Relaxed surfaces of Sr5Ta4O15 (P-3m1)

Miller indices refer to the conventional cell with roughly a = 5.7 Å, c = 11.5 Å. A slab's termination, or an adsorbate's site, needn't be the most stable one. Unless it was free, the lattice is the bulk crystal's, which may come from another functional.

A (0001) slab (45 O, 15 Sr and 12 Ta atoms), relaxed in r2SCAN with the first 18 atoms held:
72
Lattice="0 9.8054 0 -8.4917 4.9027 0 0 0 25.5577" pbc="T T F"
Ta -5.661 3.268 10.319
Ta 0 3.268 10.319
Ta -2.831 8.171 10.319
Sr 0 0 11.528
O -4.246 2.451 11.528
O -1.415 2.451 11.528
O -5.661 4.903 11.528
Sr -2.831 4.903 11.528
O 0 4.903 11.528
O -7.076 7.354 11.528
O -4.246 7.354 11.528
O -1.415 7.354 11.528
Sr -5.661 9.805 11.528
O -2.831 9.805 11.528
O -7.076 12.257 11.528
Ta -2.831 1.634 12.737
Ta -5.661 6.537 12.737
Ta 0 6.537 12.737
Sr -5.663 3.27 6.755
Sr -0.002 3.271 6.755
Sr -2.832 8.174 6.754
O -2.418 3.305 7.001
O -4.426 5.346 7.007
O -7.314 6.064 7.007
O -1.652 6.063 7.007
O -5.248 8.208 7.001
O -7.256 10.25 7.006
O -1.595 10.25 7.007
O -4.483 10.966 7.007
O -8.079 13.111 7.001
Ta -0.001 0.002 7.834
Ta -2.832 4.904 7.834
Ta -5.662 9.806 7.834
Sr -2.832 1.637 8.856
Sr -5.662 6.54 8.856
Sr -0.001 6.54 8.855
O -0.199 1.633 9.285
O -4.145 3.911 9.283
O -6.974 4.256 9.278
O -1.313 4.256 9.278
O -3.029 6.536 9.285
O -6.976 8.814 9.283
O -1.315 8.814 9.283
O -4.143 9.158 9.279
O -5.86 11.438 9.285
O -1.314 0.988 13.77
O -3.028 3.265 13.777
O -6.976 5.547 13.774
O -1.314 5.546 13.774
O -4.145 5.892 13.77
O -5.859 8.167 13.777
O -0.198 8.167 13.777
O -4.144 10.449 13.773
O -6.976 10.793 13.771
Sr -5.664 3.27 14.199
Sr -0.003 3.27 14.203
Sr -2.833 8.173 14.199
Ta -0.001 0.001 15.222
Ta -2.832 4.905 15.222
Ta -5.661 9.807 15.222
O -4.427 4.463 16.047
O -7.255 9.363 16.048
O -1.595 9.365 16.047
O -1.654 3.748 16.055
O -8.081 6.505 16.051
O -2.418 6.505 16.05
O -4.484 8.649 16.054
O -5.248 11.408 16.05
O -7.316 13.551 16.054
Sr -2.831 1.637 16.301
Sr -5.664 6.541 16.301
Sr -0.002 6.537 16.301

A (0001) slab with CO added as an adsorbate (1 C, 46 O, 15 Sr and 12 Ta atoms), relaxed in r2SCAN with the first 27 atoms held:
74
Lattice="0 9.8054 0 -8.4917 4.9027 0 0 0 25.5577" pbc="T T F"
Sr -5.663 3.27 6.756
Sr -0.002 3.271 6.756
Sr -2.832 8.174 6.756
O -2.418 3.305 7.002
O -4.426 5.346 7.008
O -7.314 6.064 7.008
O -1.652 6.063 7.008
O -5.248 8.208 7.002
O -7.256 10.25 7.007
O -1.595 10.25 7.008
O -4.483 10.966 7.008
O -8.079 13.111 7.002
Ta -0.001 0.002 7.835
Ta -2.832 4.904 7.835
Ta -5.662 9.806 7.835
Sr -2.832 1.637 8.857
Sr -5.662 6.54 8.857
Sr -0.001 6.54 8.856
O -0.199 1.633 9.286
O -4.145 3.911 9.284
O -6.974 4.256 9.279
O -1.313 4.256 9.28
O -3.029 6.536 9.286
O -6.976 8.814 9.284
O -1.315 8.814 9.284
O -4.143 9.158 9.28
O -5.86 11.438 9.286
Ta -5.661 3.269 10.323
Ta -0.002 3.269 10.322
Ta -2.831 8.173 10.322
Sr -0.002 0.003 11.499
O -1.534 2.652 11.501
O -5.43 4.91 11.501
Sr -2.829 4.903 11.498
O -7.194 7.158 11.513
O -1.533 7.159 11.512
O -4.365 7.554 11.502
O -8.262 9.814 11.497
Sr -5.661 9.807 11.499
O -2.603 9.813 11.499
O -4.365 12.057 11.51
O -7.198 12.461 11.502
Ta -2.831 1.636 12.695
Ta -5.659 6.539 12.69
Ta 0 6.54 12.689
O -1.276 1.052 13.714
O -3.096 3.27 13.717
O -6.932 5.491 13.728
O -1.27 5.485 13.724
O -4.114 5.96 13.728
O -5.925 8.164 13.729
O -0.265 8.161 13.737
O -4.103 10.395 13.73
O -6.942 10.858 13.715
Sr 0.001 3.267 14.148
Sr -5.661 3.269 14.162
Sr -2.83 8.176 14.17
Ta 0.001 0.008 15.165
Ta -2.824 4.897 15.16
Ta -5.668 9.807 15.164
O -1.66 3.721 15.991
O -4.418 4.469 15.993
O -8.053 6.505 16.004
O -2.395 6.491 15.997
O -4.498 8.645 16.005
O -7.268 9.379 15.985
O -1.593 9.385 15.993
O -5.256 11.402 16
O -7.324 13.552 16.001
Sr -5.644 6.533 16.254
Sr -2.856 11.428 16.32
Sr -8.482 11.452 16.257
C -0.883 2.45 18.307
O -0.024 2.995 18.794

A (0001) slab with H2O added as an adsorbate (2 H, 46 O, 15 Sr and 12 Ta atoms), relaxed in r2SCAN with the first 27 atoms held:
75
Lattice="0 9.8054 0 -8.4917 4.9027 0 0 0 25.5577" pbc="T T F"
Sr -5.663 3.27 6.756
Sr -0.002 3.271 6.756
Sr -2.832 8.174 6.756
O -2.418 3.305 7.002
O -4.426 5.346 7.008
O -7.314 6.064 7.008
O -1.652 6.063 7.008
O -5.248 8.208 7.002
O -7.256 10.25 7.007
O -1.595 10.25 7.008
O -4.483 10.966 7.008
O -8.079 13.111 7.002
Ta -0.001 0.002 7.835
Ta -2.832 4.904 7.835
Ta -5.662 9.806 7.835
Sr -2.832 1.637 8.857
Sr -5.662 6.54 8.857
Sr -0.001 6.54 8.856
O -0.199 1.633 9.286
O -4.145 3.911 9.284
O -6.974 4.256 9.279
O -1.313 4.256 9.28
O -3.029 6.536 9.286
O -6.976 8.814 9.284
O -1.315 8.814 9.284
O -4.143 9.158 9.28
O -5.86 11.438 9.286
Ta -5.661 3.273 10.323
Ta -8.491 8.171 10.322
Ta -2.832 8.172 10.322
O -1.535 2.652 11.501
Sr -8.487 4.911 11.494
O -5.427 4.915 11.491
Sr -2.831 4.905 11.496
O -7.19 7.163 11.506
O -1.529 7.158 11.511
O -4.357 7.556 11.511
O -8.265 9.812 11.502
Sr -5.662 9.804 11.496
O -2.596 9.815 11.494
O -4.365 12.061 11.516
O -7.195 12.463 11.51
Ta -2.827 1.633 12.686
Ta -5.659 6.541 12.702
Ta -0.001 6.541 12.689
O -1.28 1.056 13.719
O -3.089 3.257 13.73
O -6.955 5.476 13.689
O -1.272 5.491 13.733
O -4.12 5.939 13.723
O -5.934 8.172 13.723
O -0.27 8.154 13.744
O -4.1 10.38 13.719
O -6.942 10.853 13.719
Sr -5.653 3.281 14.147
Sr -8.481 8.182 14.147
Sr -2.838 8.167 14.17
Ta -8.471 4.916 15.15
Ta -2.821 4.886 15.166
Ta -5.658 9.823 15.154
O -1.639 3.731 16.001
O -4.4 4.429 16.001
O -8.043 6.517 15.977
O -2.439 6.492 16.008
O -4.51 8.653 15.998
O -7.265 9.444 16.031
O -1.571 9.38 15.993
O -5.208 11.413 15.97
O -7.304 13.563 15.993
Sr -2.828 1.636 16.263
Sr -0.038 6.602 16.265
Sr -5.576 6.511 16.431
H -7.099 8.561 17.505
H -7.794 7.283 17.789
O -7.06 7.807 18.149

A (0001) slab with H2O added as an adsorbate (2 H, 46 O, 15 Sr and 12 Ta atoms), relaxed in r2SCAN with the first 27 atoms held:
75
Lattice="0 9.8054 0 -8.4917 4.9027 0 0 0 25.5577" pbc="T T F"
Sr -5.663 3.27 6.756
Sr -0.002 3.271 6.756
Sr -2.832 8.174 6.756
O -2.418 3.305 7.002
O -4.426 5.346 7.008
O -7.314 6.064 7.008
O -1.652 6.063 7.008
O -5.248 8.208 7.002
O -7.256 10.25 7.007
O -1.595 10.25 7.008
O -4.483 10.966 7.008
O -8.079 13.111 7.002
Ta -0.001 0.002 7.835
Ta -2.832 4.904 7.835
Ta -5.662 9.806 7.835
Sr -2.832 1.637 8.857
Sr -5.662 6.54 8.857
Sr -0.001 6.54 8.856
O -0.199 1.633 9.286
O -4.145 3.911 9.284
O -6.974 4.256 9.279
O -1.313 4.256 9.28
O -3.029 6.536 9.286
O -6.976 8.814 9.284
O -1.315 8.814 9.284
O -4.143 9.158 9.28
O -5.86 11.438 9.286
Ta -5.661 3.272 10.324
Ta 0.001 3.269 10.322
Ta -2.832 8.172 10.322
O -1.534 2.65 11.5
Sr -8.486 4.91 11.493
O -5.43 4.915 11.491
Sr -2.833 4.903 11.497
O -7.189 7.165 11.507
O -1.533 7.155 11.513
O -4.359 7.558 11.513
O -8.269 9.812 11.503
Sr -5.664 9.806 11.497
O -2.592 9.816 11.493
O -4.365 12.063 11.516
O -7.198 12.461 11.504
Ta -2.825 1.632 12.687
Ta -5.66 6.542 12.702
Ta 0 6.541 12.689
O -1.284 1.061 13.729
O -3.086 3.261 13.725
O -6.957 5.476 13.689
O -1.268 5.498 13.744
O -4.121 5.936 13.721
O -5.935 8.169 13.729
O -0.27 8.16 13.735
O -4.101 10.379 13.713
O -6.935 10.856 13.707
Sr -5.651 3.278 14.141
Sr -8.482 8.183 14.158
Sr -2.84 8.165 14.167
Ta -8.463 4.907 15.148
Ta -2.828 4.88 15.166
Ta -5.66 9.83 15.153
O -1.644 3.73 16.007
O -4.409 4.426 15.997
O -8.035 6.507 15.982
O -2.465 6.491 16.012
O -4.512 8.66 16
O -1.563 9.365 15.99
O -7.271 9.469 16.026
O -5.191 11.416 15.963
O -7.306 13.544 15.987
Sr -0.066 6.604 16.278
Sr -2.817 11.428 16.271
Sr -5.556 6.518 16.443
H -7.098 8.582 17.557
H -7.803 7.292 17.674
O -7.103 7.788 18.141

A (0001) slab (45 O, 15 Sr and 12 Ta atoms), relaxed in r2SCAN with the first 27 atoms held:
72
Lattice="0 9.8054 0 -8.4917 4.9027 0 0 0 25.5577" pbc="T T F"
Sr -5.663 3.27 6.756
Sr -0.002 3.271 6.756
Sr -2.832 8.174 6.756
O -2.418 3.305 7.002
O -4.426 5.346 7.008
O -7.314 6.064 7.008
O -1.652 6.063 7.008
O -5.248 8.208 7.002
O -7.256 10.25 7.007
O -1.595 10.25 7.008
O -4.483 10.966 7.008
O -8.079 13.111 7.002
Ta -0.001 0.002 7.835
Ta -2.832 4.904 7.835
Ta -5.662 9.806 7.835
Sr -2.832 1.637 8.857
Sr -5.662 6.54 8.857
Sr -0.001 6.54 8.856
O -0.199 1.633 9.286
O -4.145 3.911 9.284
O -6.974 4.256 9.279
O -1.313 4.256 9.28
O -3.029 6.536 9.286
O -6.976 8.814 9.284
O -1.315 8.814 9.284
O -4.143 9.158 9.28
O -5.86 11.438 9.286
Ta -5.662 3.27 10.322
Ta -0.001 3.27 10.322
Ta -2.832 8.172 10.322
O -1.536 2.652 11.501
Sr -8.49 4.906 11.499
O -5.431 4.911 11.495
Sr -2.83 4.903 11.499
O -7.194 7.161 11.511
O -1.537 7.158 11.517
O -4.367 7.56 11.502
O -8.264 9.816 11.494
Sr -5.663 9.809 11.498
O -2.598 9.814 11.499
O -4.366 12.06 11.513
O -7.198 12.461 11.501
Ta -2.829 1.636 12.69
Ta -5.659 6.539 12.691
Ta 0.001 6.54 12.69
O -1.283 1.056 13.725
O -3.097 3.263 13.728
O -6.933 5.484 13.72
O -1.265 5.485 13.731
O -4.11 5.956 13.716
O -5.926 8.156 13.739
O -0.263 8.161 13.734
O -4.1 10.389 13.726
O -6.936 10.859 13.713
Sr -5.66 3.272 14.159
Sr 0 3.271 14.171
Sr -2.83 8.175 14.163
Ta -8.482 4.905 15.165
Ta -2.83 4.9 15.165
Ta -5.66 9.814 15.164
O -1.672 3.731 16.009
O -4.431 4.483 15.988
O -8.049 6.5 15.996
O -2.407 6.499 15.995
O -4.493 8.653 16.008
O -7.261 9.394 15.99
O -1.586 9.379 15.997
O -5.231 11.409 15.992
O -7.321 13.543 16.002
Sr -5.65 6.548 16.262
Sr -0.008 6.548 16.258
Sr -2.831 11.431 16.257
